Relaxed structures: Pbcn FeAl3Si2(001) on I-42m Cu2CdGeSe4(001)

1 cell of FeAl3Si2(001) on 1 of Cu2CdGeSe4(001), with [010] along [100]; the film is strained by −4.3% and −4.3% in the plane and +2.4% along its normal. The learned potential PET-MAD placed the film on the substrate, for up to three pairs of terminations. DFT then relaxed up to 6 Å on each side of the interface, with the rest of the substrate held and the rest of the film rigid, and the same atoms of each slab alone.

The interface (18 Al, 4 Cd, 8 Cu, 6 Fe, 4 Ge, 16 Se and 12 Si atoms), relaxed in r2SCAN+rVV10:
68
Lattice="5.754 0 0 0 5.754 0 0 0 48" pbc="T T F"
Cu 2.879 0.012 6.657
Se 4.601 1.435 6.713
Se 1.166 4.33 6.711
Cd 2.874 2.876 8.165
Ge 5.753 5.752 8.239
Se 1.338 1.329 9.727
Se 4.413 4.424 9.727
Cu 2.877 0 10.976
Cu 0 2.877 10.976
Se 4.204 1.55 12.24
Se 1.55 4.204 12.24
Cd 0 0 13.736
Ge 2.877 2.877 13.736
Se 1.55 1.55 15.232
Se 4.204 4.204 15.232
Cu 2.877 0 16.495
Cu 0 2.877 16.495
Se 4.427 1.327 17.758
Se 1.327 4.427 17.758
Ge 0 0 19.254
Cd 2.877 2.877 19.254
Se 1.327 1.327 20.75
Se 4.427 4.427 20.75
Cu 2.906 0.046 22.096
Cu 0.047 2.91 22.084
Se 4.268 1.597 23.523
Se 1.622 4.231 23.534
Ge 1.797 1.752 23.957
Cd 4.711 4.678 23.956
Se 4.414 4.52 26.637
Se 1.79 1.417 26.884
Cu 0.42 3.245 27.707
Al 2.882 3.393 28.202
Al 0.148 5.751 28.191
Al 2.21 1.055 29.565
Al 4.988 2.164 29.616
Si 1.047 3.969 29.83
Si 3.879 5.107 29.982
Fe 0.15 0.153 30.655
Fe 3.011 3.078 30.669
Si 1.06 2.079 31.579
Si 3.941 1.158 31.652
Al 5.055 3.818 31.809
Al 2.134 5.146 31.824
Al 0.021 0.168 33.102
Al 2.887 3.062 33.098
Al 3.655 0.963 34.411
Al 0.788 2.238 34.419
Si 4.775 3.993 34.569
Si 1.891 4.961 34.575
Fe 5.702 0.166 35.503
Fe 2.825 3.044 35.501
Si 1.9 1.116 36.434
Si 4.767 2.079 36.433
Al 0.774 3.839 36.587
Al 3.665 5.119 36.59
Al 0.017 0.172 37.894
Al 2.885 3.037 37.89
Al 2.166 0.925 39.175
Al 5.04 2.287 39.167
Si 1.05 4.018 39.368
Si 3.927 4.944 39.363
Fe 0.133 0.196 40.265
Fe 3.009 3.013 40.263
Si 3.942 1.092 41.112
Si 1.054 2.121 41.111
Al 5.013 3.923 41.385
Al 2.138 5.038 41.386

The slab of I-42m Cu2CdGeSe4(001) alone (4 Cd, 8 Cu, 4 Ge and 16 Se atoms), relaxed in r2SCAN+rVV10:
32
Lattice="5.754 0 0 0 5.754 0 0 0 33.6" pbc="T T F"
Cu 2.879 0.012 6.965
Se 4.601 1.435 7.02
Se 1.166 4.33 7.018
Cd 2.874 2.876 8.472
Ge 5.753 5.752 8.546
Se 1.338 1.329 10.034
Se 4.413 4.424 10.034
Cu 2.877 0 11.283
Cu 0 2.877 11.283
Se 4.204 1.55 12.547
Se 1.55 4.204 12.547
Cd 0 0 14.043
Ge 2.877 2.877 14.043
Se 1.55 1.55 15.539
Se 4.204 4.204 15.539
Cu 2.877 0 16.802
Cu 0 2.877 16.802
Se 4.427 1.327 18.065
Se 1.327 4.427 18.065
Ge 0 0 19.561
Cd 2.877 2.877 19.561
Se 1.327 1.327 21.057
Se 4.427 4.427 21.057
Cu 2.878 0.001 22.322
Cu 0.001 2.878 22.312
Se 4.218 1.549 23.57
Se 1.538 4.206 23.57
Cd 0 0 25.124
Ge 2.877 2.877 25.057
Se 1.718 1.445 26.597
Se 4.037 4.307 26.597
Cu 0 2.877 26.668

The strained slab of Pbcn FeAl3Si2(001) alone (18 Al, 6 Fe and 12 Si atoms), relaxed in r2SCAN+rVV10:
36
Lattice="5.754 0 0 0 5.754 0 0 0 26.88" pbc="T T F"
Al 2.967 3.562 6.822
Al 0.085 5.424 6.821
Al 2.149 1.094 8.112
Al 5.027 2.141 8.112
Si 1.045 3.888 8.546
Si 3.921 5.102 8.548
Fe 0.151 0.141 9.389
Fe 3.028 3.094 9.39
Si 3.977 1.192 10.232
Si 1.1 2.043 10.232
Al 5.058 3.814 10.451
Al 2.179 5.175 10.452
Al 0.027 0.165 11.758
Al 2.905 3.071 11.757
Al 3.661 0.976 13.068
Al 0.794 2.251 13.075
Si 4.78 4.006 13.225
Si 1.897 4.973 13.231
Fe 5.708 0.179 14.16
Fe 2.83 3.057 14.157
Si 1.905 1.129 15.091
Si 4.772 2.092 15.089
Al 0.779 3.852 15.243
Al 3.67 5.132 15.246
Al 2.89 3.05 16.547
Al 0.022 0.185 16.55
Al 2.171 0.938 17.831
Al 5.045 2.3 17.823
Si 1.055 4.031 18.024
Si 3.932 4.957 18.02
Fe 0.139 0.209 18.921
Fe 3.015 3.026 18.92
Si 3.947 1.105 19.768
Si 1.059 2.134 19.767
Al 5.019 3.936 20.041
Al 2.143 5.051 20.042

The interface (18 Al, 4 Cd, 8 Cu, 6 Fe, 4 Ge, 16 Se and 12 Si atoms), relaxed in r2SCAN+rVV10:
68
Lattice="5.754 0 0 0 5.754 0 0 0 50.4" pbc="T T F"
Cu 2.879 0.012 7.318
Se 4.601 1.435 7.373
Se 1.166 4.33 7.371
Cd 2.874 2.876 8.826
Ge 5.753 5.752 8.899
Se 1.338 1.329 10.387
Se 4.413 4.424 10.387
Cu 2.877 0 11.637
Cu 0 2.877 11.637
Se 4.204 1.55 12.9
Se 1.55 4.204 12.9
Cd 0 0 14.396
Ge 2.877 2.877 14.396
Se 1.55 1.55 15.892
Se 4.204 4.204 15.892
Cu 2.877 0 17.155
Cu 0 2.877 17.155
Se 4.427 1.327 18.419
Se 1.327 4.427 18.419
Ge 0 0 19.915
Cd 2.877 2.877 19.915
Se 1.327 1.327 21.411
Se 4.427 4.427 21.411
Cu 5.678 2.805 22.683
Cu 2.78 5.651 22.682
Se 4.163 1.446 23.948
Se 1.443 4.168 24.004
Ge 3.469 3.434 25.24
Cd 0.452 0.493 25.334
Se 1.985 2.03 27.021
Se 4.967 5.052 27.485
Al 3.166 0.551 28.574
Cu 0.788 3.392 28.661
Al 5.496 5.577 29.877
Al 4.338 2.757 29.973
Si 2.458 4.459 30.203
Si 1.333 1.649 30.324
Fe 3.376 0.757 31
Fe 0.538 3.608 31.158
Si 4.371 4.584 31.907
Si 5.281 1.645 32.027
Al 2.628 2.781 32.179
Al 1.304 5.623 32.169
Al 3.383 0.625 33.46
Al 0.509 3.507 33.487
Al 5.455 1.401 34.787
Al 4.179 4.268 34.78
Si 2.423 2.504 34.943
Si 1.456 5.387 34.937
Fe 3.383 0.561 35.872
Fe 0.506 3.437 35.869
Si 4.333 2.512 36.803
Si 5.296 5.38 36.801
Al 1.301 1.386 36.956
Al 2.582 4.277 36.958
Al 3.394 0.631 38.262
Al 0.5 3.506 38.272
Al 4.128 2.789 39.559
Al 5.484 5.66 39.59
Si 1.481 1.669 39.767
Si 2.406 4.562 39.788
Fe 3.394 0.75 40.592
Fe 0.485 3.626 40.637
Si 5.341 1.72 41.525
Si 4.341 4.508 41.563
Al 2.447 2.759 41.845
Al 1.331 5.594 41.855
Al 3.638 0.645 43.103

The strained slab of Pbcn FeAl3Si2(001) alone (18 Al, 6 Fe and 12 Si atoms), relaxed in r2SCAN+rVV10:
36
Lattice="5.754 0 0 0 5.754 0 0 0 28" pbc="T T F"
Al 3.121 0.634 6.748
Al 4.33 2.759 8.037
Al 5.444 5.588 8.038
Si 2.483 4.483 8.34
Si 1.393 1.684 8.353
Fe 0.542 3.617 9.217
Fe 3.389 0.746 9.267
Si 5.292 1.669 10.084
Si 4.366 4.555 10.068
Al 2.616 2.767 10.294
Al 1.309 5.646 10.269
Al 3.379 0.621 11.603
Al 0.513 3.513 11.59
Al 5.464 1.392 12.914
Al 4.188 4.259 12.907
Si 2.432 2.495 13.07
Si 1.465 5.378 13.064
Fe 3.391 0.552 13.999
Fe 0.515 3.428 13.996
Si 4.342 2.503 14.93
Si 5.304 5.371 14.928
Al 1.31 1.377 15.082
Al 2.591 4.268 15.085
Al 3.403 0.622 16.389
Al 0.509 3.497 16.399
Al 4.137 2.78 17.686
Al 5.493 5.651 17.716
Si 1.49 1.66 17.894
Si 2.415 4.553 17.914
Fe 3.403 0.741 18.719
Fe 0.494 3.617 18.764
Si 5.35 1.711 19.652
Si 4.35 4.499 19.69
Al 2.456 2.75 19.972
Al 1.34 5.585 19.982
Al 3.646 0.636 21.23

The interface (18 Al, 4 Cd, 8 Cu, 6 Fe, 4 Ge, 16 Se and 12 Si atoms), relaxed in r2SCAN+rVV10:
68
Lattice="5.754 0 0 0 5.754 0 0 0 50.4" pbc="T T F"
Cu 2.879 0.012 7.521
Se 4.601 1.435 7.577
Se 1.166 4.33 7.574
Cd 2.874 2.876 9.029
Ge 5.753 5.752 9.103
Se 1.338 1.329 10.591
Se 4.413 4.424 10.59
Cu 2.877 0 11.84
Cu 0 2.877 11.84
Se 4.204 1.55 13.103
Se 1.55 4.204 13.103
Cd 0 0 14.599
Ge 2.877 2.877 14.599
Se 1.55 1.55 16.095
Se 4.204 4.204 16.095
Cu 2.877 0 17.359
Cu 0 2.877 17.359
Se 4.427 1.327 18.622
Se 1.327 4.427 18.622
Ge 0 0 20.118
Cd 2.877 2.877 20.118
Se 1.327 1.327 21.614
Se 4.427 4.427 21.614
Cu 5.715 2.844 22.862
Cu 2.871 5.745 22.869
Se 4.188 1.527 24.146
Se 1.516 4.191 24.09
Cd 0.045 0.017 25.613
Ge 2.826 2.879 25.623
Se 4.236 4.208 27.102
Se 1.604 1.492 27.175
Cu 5.476 2.54 28.407
Al 2.896 1.784 29.636
Al 3.917 4.678 29.625
Si 0.017 0.718 29.99
Si 1.159 3.67 30.041
Fe 4.911 2.723 30.827
Fe 1.982 5.607 30.847
Si 3.911 0.774 31.696
Si 3.007 3.649 31.721
Al 1.247 1.88 31.878
Al 5.637 4.754 31.904
Al 4.902 2.596 33.2
Al 2.002 5.487 33.197
Al 4.077 0.498 34.507
Al 2.824 3.378 34.496
Si 1.054 1.602 34.671
Si 0.087 4.485 34.665
Fe 4.891 2.535 35.597
Fe 2.014 5.413 35.6
Si 2.964 1.61 36.531
Si 3.927 4.478 36.529
Al 5.686 0.484 36.683
Al 1.213 3.375 36.686
Al 4.874 2.591 37.989
Al 2.03 5.476 37.992
Al 2.739 1.897 39.267
Al 4.166 4.77 39.262
Si 0.147 0.799 39.497
Si 0.996 3.678 39.497
Fe 4.852 2.736 40.354
Fe 2.047 5.616 40.357
Si 4.018 0.761 41.162
Si 2.886 3.651 41.164
Al 1.098 1.855 41.623
Al 0.04 4.725 41.629
Al 4.361 2.621 42.92
Al 2.513 5.52 42.916

The strained slab of Pbcn FeAl3Si2(001) alone (18 Al, 6 Fe and 12 Si atoms), relaxed in r2SCAN+rVV10:
36
Lattice="5.754 0 0 0 5.754 0 0 0 26.88" pbc="T T F"
Al 2.904 1.832 6.835
Al 3.967 4.709 6.836
Si 0.012 0.764 7.133
Si 1.105 3.641 7.133
Fe 4.906 2.727 7.963
Fe 1.965 5.604 7.963
Si 3.901 0.77 8.848
Si 2.97 3.648 8.848
Al 1.222 1.877 9.028
Al 5.649 4.754 9.027
Al 4.876 2.61 10.321
Al 1.994 5.487 10.322
Al 4.061 0.505 11.627
Al 2.804 3.379 11.622
Si 1.038 1.605 11.793
Si 0.071 4.488 11.788
Fe 4.875 2.538 12.719
Fe 1.997 5.415 12.722
Si 2.948 1.613 13.653
Si 3.91 4.48 13.651
Al 5.67 0.487 13.806
Al 1.197 3.378 13.809
Al 4.858 2.594 15.111
Al 2.014 5.479 15.114
Al 2.722 1.899 16.39
Al 4.15 4.773 16.384
Si 0.131 0.801 16.619
Si 0.98 3.68 16.619
Fe 4.836 2.739 17.477
Fe 2.031 5.619 17.479
Si 4.002 0.763 18.284
Si 2.87 3.654 18.287
Al 1.082 1.857 18.745
Al 0.024 4.727 18.751
Al 4.345 2.623 20.042
Al 2.497 5.523 20.038
